Relaxed point defects in ZnS (P63mc)

Each is one defect in a periodic cell, named by the atoms that it adds and removes. Nearby atoms may have rearranged, and its site needn't be the most stable one. Unless it was free, the lattice is the bulk crystal's, which may come from another functional.

One S vacancy (S23Zn24, charge -2), relaxed in r2SCAN:
47
Lattice="7.613 0 -6.2447 -3.8065 6.5931 -6.2447 3.8065 6.5931 6.2447" pbc="T T T"
Zn 5.297 7.816 -9.979
S 5.651 7.717 -7.224
S 3.811 4.386 -7.061
S 1.964 7.685 -7.025
Zn 3.865 2.195 -6.255
Zn 5.73 5.546 -6.325
Zn 0.061 8.771 -6.278
Zn 7.529 8.753 -6.307
Zn 1.917 5.498 -6.248
Zn 3.841 8.794 -6.212
Zn 5.731 12.141 -6.165
Zn 7.821 1.908 -5.742
S 5.65 5.595 -3.972
S 3.83 2.24 -3.939
S -1.855 5.433 -3.914
S 1.838 5.499 -3.89
S -0.051 8.783 -3.939
S 7.614 8.791 -3.93
S 3.786 8.859 -3.868
S 5.771 12.3 -3.848
Zn 3.788 4.441 -3.181
Zn 7.591 11.031 -3.179
Zn 3.89 11.1 -3.156
Zn 6.134 1.839 -3.116
Zn 9.496 7.595 -3.094
Zn 1.849 7.716 -3.124
Zn 5.695 7.734 -3.129
Zn 7.232 3.999 -3.045
Zn -0.012 4.309 -3.009
S 2.021 1.03 -0.884
S 3.793 4.405 -0.811
S 1.88 7.65 -0.77
S 5.733 7.678 -0.784
S 3.841 10.945 -0.799
S -0.001 10.985 -0.779
S -0.009 4.236 -0.665
S 7.655 4.432 -0.693
S 9.62 7.73 -0.741
Zn 5.713 5.464 0.005
Zn 3.805 8.753 0
Zn 1.946 12.048 -0.007
Zn 1.85 5.43 0.063
S 5.679 5.466 2.339
S 3.805 8.724 2.338
S 1.742 5.375 2.401
Zn 3.724 4.383 3.109
Zn 5.776 7.68 3.059

One S vacancy (S23Zn24, charge +1, atomic moments summing to 0.3 μB), relaxed in r2SCAN:
47
Lattice="7.613 0 -6.2447 -3.8065 6.5931 -6.2447 3.8065 6.5931 6.2447" pbc="T T T"
Zn 3.807 4.385 -9.355
Zn 1.87 7.672 -9.341
S 3.791 4.394 -7.028
S 1.907 7.696 -7.037
S 5.691 7.695 -7.027
Zn 1.894 5.492 -6.236
Zn 5.677 5.489 -6.246
Zn 3.795 8.786 -6.236
Zn 7.609 8.788 -6.237
Zn 5.717 12.063 -6.236
S 3.844 2.214 -3.914
S -1.923 5.507 -3.915
S 1.9 5.502 -3.902
S 5.708 5.485 -3.915
S -0.024 8.806 -3.912
S 3.8 8.808 -3.908
S 7.61 8.785 -3.906
S 5.736 12.109 -3.909
Zn 1.928 1.097 -3.142
Zn -0.001 4.4 -3.141
Zn 3.799 4.404 -3.111
Zn 7.606 4.532 -3.059
Zn -1.819 7.641 -3.073
Zn 1.901 7.7 -3.121
Zn 5.698 7.703 -3.123
Zn 0.011 10.995 -3.105
Zn 3.818 10.999 -3.118
S 1.921 1.085 -0.78
S -0.014 4.408 -0.777
S 3.807 4.392 -0.785
S 7.606 4.384 -0.776
S 1.89 7.691 -0.786
S 5.701 7.689 -0.788
S 9.487 7.67 -0.783
S -0.004 10.982 -0.78
S 3.808 10.985 -0.786
Zn -0.011 2.184 -0.314
Zn 3.814 2.211 0
Zn 1.913 5.495 -0.018
Zn 5.697 5.5 0.009
Zn 3.799 8.786 -0.004
Zn 7.59 8.798 -0.005
Zn 1.902 12.062 -0.009
S 1.903 5.466 2.322
S 5.713 5.493 2.34
S 3.816 8.783 2.346
Zn 1.897 7.681 3.101

One S vacancy (S23Zn24, charge -3, atomic moments summing to 0.5 μB), relaxed in r2SCAN:
47
Lattice="7.613 0 -6.2447 -3.8065 6.5931 -6.2447 3.8065 6.5931 6.2447" pbc="T T T"
Zn 4.997 7.786 -9.955
Zn 3.8 4.44 -9.42
S 3.812 4.391 -7.053
S 5.678 7.723 -7.116
S 1.933 7.707 -6.953
Zn 5.719 5.566 -6.291
Zn 7.54 8.757 -6.257
Zn 3.889 2.192 -6.239
Zn 1.921 5.514 -6.243
Zn 0.008 8.753 -6.225
Zn 3.843 8.808 -6.202
Zn 5.718 12.134 -6.168
Zn 7.809 2.125 -5.777
S -1.864 5.429 -3.954
S 3.941 2.204 -3.923
S 1.879 5.482 -3.89
S 5.644 5.599 -3.946
S -0.154 8.742 -3.897
S 7.625 8.789 -3.895
S 5.745 12.215 -3.851
S 3.752 8.837 -3.85
Zn 2.04 1.082 -3.21
Zn 7.299 3.963 -3.199
Zn 3.821 4.391 -3.157
Zn 3.872 11.062 -3.153
Zn 6.387 1.713 -3.058
Zn -0.014 4.338 -3.09
Zn 9.522 7.607 -3.088
Zn 1.789 7.71 -3.139
Zn 5.684 7.737 -3.123
S 1.996 1.05 -0.918
S -0.023 4.334 -0.766
S 3.789 4.394 -0.789
S 1.883 7.671 -0.774
S 5.739 7.686 -0.771
S 9.621 7.726 -0.758
S -0.004 10.981 -0.787
S 3.835 10.96 -0.791
S 7.654 4.432 -0.727
Zn 1.846 5.45 0.037
Zn 5.728 5.454 -0.004
Zn 3.808 8.766 0.002
Zn 1.921 12.087 -0.031
S 5.672 5.446 2.333
S 3.844 8.718 2.331
S 1.765 5.405 2.374
Zn 3.715 4.349 3.099

One interstitial S atom (S25Zn24, charge -2), loosely relaxed in r2SCAN:
49
Lattice="7.613 0 -6.2447 -3.8065 6.5931 -6.2447 3.8065 6.5931 6.2447" pbc="T T T"
S 3.73 6.574 -11.171
Zn 3.788 4.6 -9.506
Zn 2.105 7.601 -9.529
Zn 5.642 7.648 -9.455
S 3.808 4.46 -7.084
S 1.982 7.685 -7.102
S 5.698 7.664 -7.06
Zn 3.814 2.271 -6.33
Zn 1.872 5.488 -6.301
Zn 5.761 5.469 -6.281
Zn 0.089 8.776 -6.336
Zn 3.829 8.839 -6.286
Zn 7.658 2.057 -6.093
Zn -2.043 5.548 -6.079
Zn 5.796 12.17 -6.091
S 3.942 2.192 -3.991
S -0.002 8.738 -3.998
S 7.605 8.908 -3.989
S 2.034 5.44 -3.938
S 5.764 5.614 -3.922
S 3.729 8.743 -3.929
S 7.714 2.61 -3.704
S -1.544 5.353 -3.698
S 5.329 11.872 -3.662
Zn 2.051 1.063 -3.181
Zn 3.948 4.375 -3.165
Zn 1.866 7.617 -3.159
Zn 5.714 7.808 -3.161
Zn 0.267 4.276 -2.983
Zn 7.696 4.712 -2.987
Zn 3.517 10.839 -2.941
S 2.031 1.125 -0.896
S 9.448 7.794 -0.933
S -0.019 10.879 -0.922
S 3.871 4.412 -0.822
S 1.913 7.653 -0.816
S 5.693 7.735 -0.815
S 0.079 4.304 -0.676
S 7.671 4.505 -0.682
S 3.683 10.984 -0.647
Zn -0.015 8.758 -0.075
Zn 1.942 5.468 -0.001
Zn 5.738 5.539 0.013
Zn 3.79 8.789 0.019
S 5.616 5.466 2.322
S 1.966 5.651 2.306
S 3.938 8.753 2.329
Zn 3.732 4.335 3.049
Zn 1.92 7.856 3.047

One interstitial S atom (S25Zn24, charge -1, atomic moments summing to 0.7 μB), relaxed in r2SCAN:
49
Lattice="7.613 0 -6.2447 -3.8065 6.5931 -6.2447 3.8065 6.5931 6.2447" pbc="T T T"
Zn 1.778 7.502 -9.396
Zn 3.83 4.412 -9.339
S 4.169 9.105 -9.166
S 1.877 7.633 -7.056
S 3.833 4.403 -7.003
S 5.863 7.566 -6.901
Zn 3.88 8.851 -6.655
Zn 1.883 5.456 -6.268
Zn 0.02 8.765 -6.269
Zn 5.768 5.403 -6.172
Zn -1.932 5.528 -6.216
Zn 5.881 12.3 -6.037
S 7.259 0.935 -4.735
S 3.785 8.689 -4.085
S 3.824 2.169 -3.997
S 7.607 8.834 -3.961
S 1.95 5.43 -3.923
S -1.822 5.452 -3.869
S 5.758 5.485 -3.86
S 0.076 8.783 -3.935
S 5.565 11.806 -3.744
Zn 1.963 7.64 -3.192
Zn 5.681 7.728 -3.201
Zn 3.866 4.336 -3.141
Zn 0.052 4.352 -3.141
Zn 3.669 10.76 -3.104
Zn -0.025 10.976 -3.113
Zn -1.695 7.632 -3.008
Zn 7.731 4.733 -2.94
S 9.393 7.701 -1.08
S 1.977 1.082 -0.899
S 0.048 4.356 -0.796
S 3.856 4.37 -0.815
S 1.936 7.677 -0.845
S 5.68 7.705 -0.85
S -0.01 11.005 -0.786
S 3.75 10.961 -0.77
S 7.71 4.624 -0.603
Zn -0.055 2.146 -0.324
Zn 1.953 5.475 -0.078
Zn 7.613 8.769 -0.093
Zn 5.714 5.53 0.019
Zn 0.059 8.815 -0.022
Zn 3.812 8.783 -0.027
S 1.982 5.544 2.229
S 5.686 5.443 2.342
S 3.871 8.777 2.29
Zn 1.903 7.731 2.908
Zn 5.766 7.641 3.047

S in place of one Zn atom (S25Zn23, charge +2), loosely relaxed in r2SCAN:
48
Lattice="7.613 0 -6.2447 -3.8065 6.5931 -6.2447 3.8065 6.5931 6.2447" pbc="T T T"
Zn 3.808 4.394 -9.355
Zn 1.876 7.666 -9.315
S 3.809 4.405 -7.028
S 1.842 7.685 -6.996
S 5.713 7.672 -6.987
Zn 3.739 2.269 -6.198
Zn 1.895 5.488 -6.233
Zn 5.675 5.492 -6.202
Zn 3.787 8.781 -6.231
Zn 7.616 8.764 -6.225
Zn 5.74 11.968 -6.18
S 3.818 2.199 -3.891
S -1.915 5.51 -3.897
S 1.93 5.507 -3.914
S 5.722 5.49 -3.894
S -0.004 8.787 -3.891
S 3.812 8.793 -3.903
S 7.622 8.8 -3.894
S 5.719 12.095 -3.89
S 7.619 2.176 -3.673
Zn 0.019 4.423 -3.247
Zn 3.816 4.407 -3.128
Zn 7.613 4.426 -3.09
Zn -1.857 7.675 -3.057
Zn 1.917 7.696 -3.135
Zn 5.714 7.694 -3.141
Zn 3.812 10.984 -3.14
S 0.006 4.434 -0.884
S 1.752 1.129 -0.824
S 3.808 4.407 -0.796
S 7.62 4.413 -0.762
S 1.891 7.676 -0.796
S 5.748 7.686 -0.798
S 9.618 7.699 -0.836
S -0.007 10.956 -0.802
S 3.787 11.025 -0.803
S -0.012 2.118 -0.105
Zn 3.811 8.796 -0.084
Zn 1.95 5.508 0.015
Zn 5.71 5.5 0.012
Zn 3.857 2.285 0.067
Zn 1.865 11.958 0.056
S 1.905 5.482 2.336
S 5.708 5.49 2.345
S 3.807 8.821 2.264
Zn 5.685 7.699 2.945
Zn 1.928 7.697 2.956
Zn 3.81 4.391 3.108

Zn in place of one S atom (S23Zn25, charge +4), relaxed in r2SCAN:
48
Lattice="7.613 0 -6.2447 -3.8065 6.5931 -6.2447 3.8065 6.5931 6.2447" pbc="T T T"
Zn 1.384 7.378 -9.344
Zn 3.793 8.783 -8.127
S 1.973 7.717 -7.098
S 5.634 7.735 -7.1
S 3.786 4.374 -7.05
Zn 5.667 5.412 -6.297
Zn 5.784 12.085 -6.304
Zn 1.924 5.411 -6.217
Zn 3.812 8.763 -5.73
S 5.645 5.543 -3.972
S 0.08 8.84 -3.971
S 5.722 12.008 -3.977
S 3.788 2.265 -3.945
S -1.936 5.455 -3.942
S 1.908 5.532 -3.922
S 7.587 8.778 -3.924
S 3.811 8.804 -3.593
Zn 0.027 4.401 -3.188
Zn 3.776 4.436 -3.099
Zn 7.609 5.03 -3.084
Zn -1.363 7.41 -3.097
Zn 7.613 10.943 -3.102
Zn 0.062 11.012 -3.098
Zn 1.879 7.654 -3.036
Zn 5.766 7.693 -3.036
Zn 3.794 11.052 -3.037
S 7.596 4.302 -0.854
S 1.944 1.075 -0.824
S -0.008 4.442 -0.823
S 3.794 4.411 -0.804
S 9.462 7.656 -0.834
S 0.017 10.98 -0.805
Zn -0.013 2.19 -0.675
S 1.861 7.687 -0.745
S 5.718 7.658 -0.744
S 3.815 11.011 -0.746
Zn 3.755 2.264 -0.05
Zn 1.903 5.496 -0.026
Zn 5.63 5.499 0.026
Zn 0.037 8.845 0.024
Zn 3.797 8.783 -0.019
Zn 7.598 8.783 -0.029
Zn 1.902 12.079 -0.027
S 1.976 5.491 2.302
S 5.745 5.49 2.322
S 3.81 8.802 2.326
Zn 1.903 7.717 3.046
Zn 5.697 7.688 3.057

Zn in place of one S atom (S23Zn25, charge -2), relaxed in r2SCAN:
48
Lattice="7.613 0 -6.2447 -3.8065 6.5931 -6.2447 3.8065 6.5931 6.2447" pbc="T T T"
Zn 5.135 7.355 -9.264
Zn 2.575 7.844 -9.005
S 3.826 4.396 -7.054
S 5.698 7.685 -6.947
S 1.893 7.72 -6.804
Zn 7.606 8.786 -6.25
Zn 3.911 2.202 -6.228
Zn 1.93 5.478 -6.23
Zn 5.734 5.479 -6.204
Zn -0.091 8.782 -6.145
Zn 3.836 8.83 -6.133
Zn 7.765 2.435 -4.241
S -1.878 5.331 -4.021
S 4.054 2.166 -3.916
S 1.933 5.492 -3.906
S 5.594 5.634 -3.88
S 7.607 8.778 -3.915
S -0.234 8.701 -3.835
S 3.734 8.854 -3.808
S 5.729 12.177 -3.841
Zn 0.035 4.358 -3.238
Zn 7.592 10.974 -3.169
Zn 3.817 4.333 -3.136
Zn 1.765 7.718 -3.139
Zn 5.667 7.776 -3.091
Zn 3.828 11.071 -3.142
Zn 7.265 4.272 -2.958
S 2.039 1.033 -1.01
S -0.029 4.469 -0.953
S 9.561 7.7 -0.891
S 3.772 4.378 -0.777
S 1.903 7.689 -0.784
S 5.756 7.697 -0.757
S -0.034 10.984 -0.806
S 3.827 10.991 -0.794
S 7.631 4.46 -0.637
Zn 0.169 2.188 -0.227
Zn 1.882 12.102 -0.089
Zn 1.836 5.461 0.008
Zn 5.672 5.48 0.023
Zn 3.821 8.788 -0.034
Zn 9.55 5.581 0.075
S 5.643 5.442 2.339
S 1.784 5.458 2.329
S 3.887 8.723 2.284
Zn 5.905 7.682 2.936
Zn 1.924 7.633 3.045
Zn 3.677 4.342 3.082

Zn in place of one S atom (S23Zn25, charge -4), relaxed in r2SCAN:
48
Lattice="7.613 0 -6.2447 -3.8065 6.5931 -6.2447 3.8065 6.5931 6.2447" pbc="T T T"
Zn 3.834 4.491 -9.302
Zn 1.962 7.739 -9.341
Zn 5.716 7.736 -9.263
Zn 3.77 8.787 -7.809
S 3.815 4.405 -6.952
S 1.748 7.619 -6.873
S 5.792 7.629 -6.846
Zn 3.807 2.185 -6.206
Zn -1.932 5.539 -6.191
Zn 7.528 2.191 -6.106
Zn 1.889 5.497 -6.146
Zn 5.758 5.477 -6.105
Zn -0.078 8.722 -6.095
Zn 7.6 8.786 -6.143
Zn 5.666 12.118 -6.114
S 3.725 2.198 -3.892
Zn 7.671 2.173 -3.893
S -1.837 5.45 -3.881
S 3.828 8.791 -3.932
S 1.977 5.482 -3.809
S 5.706 5.562 -3.787
S 0.119 8.785 -3.781
S 7.62 8.861 -3.81
S 5.661 12.031 -3.791
Zn 7.678 4.336 -3.12
Zn 0.043 4.42 -3.106
Zn 2.041 7.725 -3.082
Zn 5.649 7.76 -3.091
Zn 9.521 7.754 -3.111
Zn 3.796 10.879 -3.081
Zn -0.053 10.974 -3.06
Zn 3.884 4.351 -3.043
S 1.864 1.093 -0.806
S -0.01 4.399 -0.813
S 9.456 7.676 -0.825
S 3.79 4.36 -0.694
S 1.905 7.686 -0.719
S 5.676 7.688 -0.722
S -0.035 10.996 -0.708
S 3.777 10.972 -0.714
S 7.602 4.491 -0.647
Zn 1.864 5.457 0.046
Zn 5.709 5.47 0.094
Zn 3.787 8.785 0.056
S 5.693 5.467 2.432
S 1.969 5.613 2.351
S 3.83 8.812 2.374
Zn 5.715 7.666 3.152

Zn in place of one S atom (S23Zn25, charge -3, atomic moments summing to 0.6 μB), relaxed in r2SCAN:
48
Lattice="7.613 0 -6.2447 -3.8065 6.5931 -6.2447 3.8065 6.5931 6.2447" pbc="T T T"
Zn 3.838 4.425 -9.308
Zn 5.607 7.546 -9.286
Zn 1.948 7.629 -9.23
Zn 3.812 8.827 -7.721
S 3.827 4.404 -6.962
S 1.823 7.668 -6.865
S 5.794 7.652 -6.885
Zn 3.852 2.187 -6.195
Zn -1.913 5.527 -6.223
Zn 1.922 5.504 -6.156
Zn 7.613 8.798 -6.155
Zn 7.618 2.216 -6.108
Zn 5.751 5.492 -6.131
Zn -0.051 8.764 -6.114
Zn 5.706 12.151 -6.135
S 3.817 2.185 -3.867
Zn 7.627 2.218 -3.863
S -1.829 5.364 -3.907
S 3.777 8.817 -3.926
S 1.953 5.493 -3.825
S 5.653 5.612 -3.813
S -0.019 8.75 -3.791
S 7.608 8.816 -3.819
S 5.69 12.028 -3.804
Zn 1.943 1.075 -3.102
Zn 0.069 4.368 -3.102
Zn 3.859 4.368 -3.056
Zn 7.524 4.396 -3.072
Zn 1.963 7.748 -3.089
Zn 9.518 7.704 -3.102
Zn 5.607 7.799 -3.074
Zn 3.786 10.905 -3.083
Zn -0.071 10.962 -3.077
S 1.913 1.095 -0.807
S 0 4.42 -0.812
S 9.521 7.706 -0.805
S 3.796 4.38 -0.708
S 1.912 7.701 -0.722
S 5.712 7.709 -0.71
S -0.021 10.999 -0.726
S 3.813 10.998 -0.723
S 7.621 4.53 -0.631
Zn 1.868 5.481 0.05
Zn 3.809 8.802 0.039
Zn 5.703 5.493 0.095
S 1.896 5.548 2.369
S 5.677 5.467 2.428
S 3.844 8.765 2.363

One S vacancy (S47Zn48, charge +2), relaxed in r2SCAN:
95
Lattice="0 0 12.4895 11.4195 6.5931 0 0 13.1861 0" pbc="T T T"
Zn 5.713 5.503 0.012
Zn 0.004 8.778 0.003
Zn 5.696 12.088 0.007
S 3.834 2.223 2.317
S 1.939 5.497 2.319
S 5.717 5.492 2.348
S -0.001 8.781 2.342
S 3.809 8.792 2.317
S 7.594 8.819 2.318
S 1.888 12.053 2.318
S 5.709 12.092 2.344
S 9.481 12.092 2.317
S 7.615 15.38 2.307
S 9.529 18.642 2.318
Zn 1.926 7.723 3.123
Zn 5.674 7.691 3.123
Zn 3.826 10.958 3.122
Zn 5.754 14.284 3.132
Zn 9.496 14.318 3.13
Zn 7.594 17.54 3.13
Zn 3.836 4.409 3.171
Zn -0.001 10.948 3.167
Zn 7.586 11.004 3.171
Zn 0 4.947 3.306
Zn 9.039 7.413 3.306
Zn 2.383 14.009 3.303
S 3.817 4.396 5.477
S 1.902 7.69 5.451
S 5.709 7.685 5.452
S 9.497 7.677 5.494
S 3.81 10.991 5.451
S 7.605 10.992 5.476
S 11.416 11.011 5.495
S 1.926 14.268 5.492
S 5.714 14.279 5.456
S 9.514 14.293 5.456
S 7.608 17.576 5.456
S 11.417 17.568 5.473
Zn 0.003 2.195 6.21
Zn 3.808 8.791 6.246
Zn 1.945 5.517 6.269
Zn 5.719 5.496 6.265
Zn 0.001 8.78 6.261
Zn 7.571 8.809 6.27
Zn 1.903 12.033 6.27
Zn 5.703 12.091 6.263
Zn 9.473 12.118 6.268
Zn 3.85 15.401 6.27
Zn 7.609 15.383 6.26
Zn 9.513 18.626 6.268
S -0.001 2.197 8.568
S 1.921 5.499 8.586
S 5.713 5.491 8.59
S 3.806 8.79 8.574
S 7.599 8.804 8.587
S 1.899 12.068 8.587
S 5.711 12.092 8.587
S 9.504 12.096 8.586
S 3.822 15.389 8.588
S 7.614 15.384 8.585
S 11.415 15.38 8.585
S 9.516 18.663 8.586
Zn 0 4.433 9.311
Zn 9.482 7.672 9.311
Zn 1.935 14.265 9.31
Zn 3.816 4.396 9.376
Zn 1.903 7.701 9.354
Zn 5.701 7.688 9.354
Zn 3.815 10.983 9.35
Zn 7.605 10.997 9.373
Zn 5.72 14.284 9.374
Zn 9.512 14.292 9.374
Zn 7.608 17.574 9.375
Zn 11.415 17.569 9.373
S 0 4.436 11.688
S 3.816 4.402 11.712
S 7.602 4.4 11.707
S 1.903 7.699 11.691
S 5.702 7.686 11.692
S 9.478 7.668 11.688
S 0.002 10.972 11.708
S 3.815 10.978 11.688
S 7.595 10.992 11.709
S 1.938 14.256 11.687
S 5.71 14.277 11.707
S 9.521 14.286 11.706
Zn 0.001 2.195 11.858
Zn 3.83 2.211 12.457
Zn 1.928 5.514 12.452
Zn 3.807 8.787 12.463
Zn 7.58 8.802 12.452
Zn 1.911 12.041 12.452
Zn 9.486 12.099 12.456
Zn 7.614 15.385 12.455
Zn 9.517 18.647 12.458

One interstitial Zn atom (S48Zn49, charge +2), relaxed in r2SCAN:
97
Lattice="0 0 12.4895 11.4195 6.5931 0 0 13.1861 0" pbc="T T T"
Zn -0.001 -0.001 1.372
S 0 2.162 2.321
S 3.835 2.216 2.325
S 1.918 5.493 2.322
S 5.701 5.509 2.322
S 9.545 5.511 2.32
S 3.796 8.777 2.322
S 7.583 8.808 2.325
S 1.873 12.105 2.321
S 5.715 12.103 2.322
S 9.499 12.087 2.323
S 7.62 15.371 2.322
S 11.418 15.351 2.324
Zn 3.807 4.401 3.145
Zn 1.905 7.688 3.145
Zn 5.703 7.691 3.145
Zn 7.61 10.994 3.145
Zn 5.714 14.285 3.145
Zn 9.511 14.281 3.145
Zn 2.018 1.166 3.221
Zn 7.484 4.322 3.154
Zn 9.4 7.759 3.22
Zn -0.001 10.856 3.22
Zn 3.933 10.915 3.154
Zn 11.418 11.137 3.155
S 1.902 1.1 5.498
S 3.805 4.393 5.465
S 7.616 4.4 5.456
S 1.898 7.695 5.464
S 5.712 7.697 5.465
S 9.517 7.692 5.498
S 0 10.991 5.498
S 3.8 10.992 5.456
S 7.61 10.985 5.465
S 11.418 10.984 5.455
S 5.705 14.288 5.465
S 9.52 14.287 5.464
Zn 1.907 5.498 6.249
Zn 5.703 5.501 6.248
Zn 9.509 12.09 6.25
Zn 7.614 15.377 6.247
Zn 0 2.206 6.264
Zn 3.821 2.208 6.267
Zn 9.511 5.491 6.264
Zn 0 8.782 6.268
Zn 3.804 8.785 6.251
Zn 7.604 8.797 6.267
Zn 1.91 12.085 6.265
Zn 5.714 12.091 6.253
S -0.001 2.2 8.594
S 3.805 2.198 8.595
S 1.903 5.497 8.575
S 5.705 5.494 8.575
S 9.513 5.493 8.593
S 3.807 8.789 8.576
S 7.614 8.79 8.595
S 1.902 12.087 8.594
S 5.711 12.087 8.578
S 9.513 12.091 8.576
S 7.609 15.382 8.573
S 11.418 15.386 8.595
Zn 1.903 1.1 9.333
Zn 3.803 4.399 9.348
Zn 7.599 4.388 9.328
Zn 1.906 7.692 9.346
Zn 5.706 7.688 9.347
Zn 9.514 7.692 9.334
Zn 3.815 10.983 9.328
Zn 7.614 10.992 9.348
Zn 11.417 11.002 9.328
Zn 5.71 14.282 9.347
Zn 9.51 14.286 9.346
Zn 11.417 17.581 9.335
S 1.883 1.089 11.717
S 3.782 4.389 11.691
S 7.541 4.359 11.674
S 1.9 7.71 11.69
S 5.721 7.681 11.691
S 9.533 7.681 11.718
S 3.867 10.948 11.673
S 7.624 10.98 11.691
S 11.411 11.064 11.674
S 5.691 14.272 11.691
S 9.509 14.305 11.69
S 11.415 17.605 11.718
Zn -0.001 2.332 12.368
Zn 9.396 5.427 12.367
Zn 2.017 12.022 12.366
Zn 3.813 2.204 12.479
Zn 1.915 5.522 12.474
Zn 5.668 5.499 12.475
Zn 3.816 8.756 12.475
Zn 7.602 8.795 12.479
Zn 5.738 12.089 12.475
Zn 9.486 12.118 12.475
Zn 7.593 15.353 12.475
Zn 11.416 15.375 12.477

One Zn vacancy (S48Zn47, charge -2), relaxed in r2SCAN:
95
Lattice="0 0 12.4895 11.4195 6.5931 0 0 13.1861 0" pbc="T T T"
S 1.895 5.492 2.322
S 5.709 5.496 2.322
S 9.514 5.502 2.322
S -0.001 8.789 2.324
S 3.806 8.79 2.339
S 7.619 8.784 2.322
S 11.417 8.79 2.268
S 1.906 12.097 2.322
S 5.705 12.089 2.325
S 9.525 12.083 2.324
S 3.798 15.376 2.323
S 7.613 15.385 2.338
Zn 1.823 1.143 3.09
Zn 0.001 4.306 3.089
Zn 3.796 4.389 3.086
Zn 7.624 4.407 3.102
Zn 1.899 7.675 3.103
Zn 5.725 7.697 3.103
Zn 9.591 7.735 3.089
Zn 0.001 11 3.086
Zn 3.791 10.998 3.105
Zn 7.621 10.983 3.085
Zn 5.692 14.292 3.103
Zn 9.518 14.268 3.101
S 3.806 4.396 5.446
S 7.609 10.99 5.445
S 11.418 17.578 5.446
S 7.611 4.394 5.455
S 1.902 7.692 5.456
S 5.707 7.692 5.456
S 9.511 7.689 5.459
S 3.806 10.987 5.457
S 11.416 10.993 5.458
S 1.906 14.283 5.459
S 5.709 14.285 5.455
S 9.514 14.284 5.454
Zn 5.706 5.492 6.247
Zn 7.612 15.383 6.248
Zn 11.418 15.386 6.247
Zn 3.798 2.197 6.256
Zn 1.897 5.488 6.255
Zn 9.519 5.5 6.254
Zn 3.805 8.79 6.252
Zn 7.62 8.79 6.254
Zn 11.418 8.791 6.268
Zn 1.9 12.094 6.254
Zn 5.712 12.086 6.25
Zn 9.518 12.081 6.256
S 0.001 2.196 8.587
S 3.806 2.198 8.584
S 1.903 5.494 8.583
S 5.708 5.491 8.583
S 9.513 5.498 8.582
S 0.003 8.795 8.584
S 3.807 8.793 8.585
S 7.609 8.789 8.583
S 1.901 12.085 8.583
S 5.714 12.083 8.585
S 9.519 12.091 8.584
S 7.61 15.384 8.583
Zn 3.799 4.392 9.388
Zn 7.617 4.399 9.38
Zn 1.903 7.686 9.38
Zn 5.713 7.691 9.381
Zn 3.802 10.995 9.38
Zn 7.624 10.983 9.385
Zn 5.703 14.285 9.378
Zn 9.518 14.284 9.378
Zn 11.415 17.59 9.387
Zn 1.9 1.099 9.463
Zn 0.001 4.389 9.462
Zn 9.519 7.697 9.464
S 1.846 1.129 11.724
S 3.798 4.39 11.712
S 1.906 7.694 11.706
S 5.705 7.695 11.707
S 9.568 7.723 11.725
S 11.417 10.927 11.724
S 3.802 10.982 11.707
S 7.615 10.987 11.709
S 5.712 14.288 11.704
S 9.508 14.284 11.704
S 7.613 17.576 11.706
S 11.418 17.585 11.712
Zn 1.826 5.452 12.445
Zn 9.514 5.58 12.445
Zn 7.687 8.748 12.445
Zn 9.59 12.044 12.447
Zn 1.903 12.173 12.445
Zn 3.728 15.336 12.446
Zn 5.703 5.49 12.461
Zn 3.805 8.79 12.484
Zn 5.713 12.085 12.464
Zn 7.611 15.383 12.482
Zn 11.416 15.388 12.463
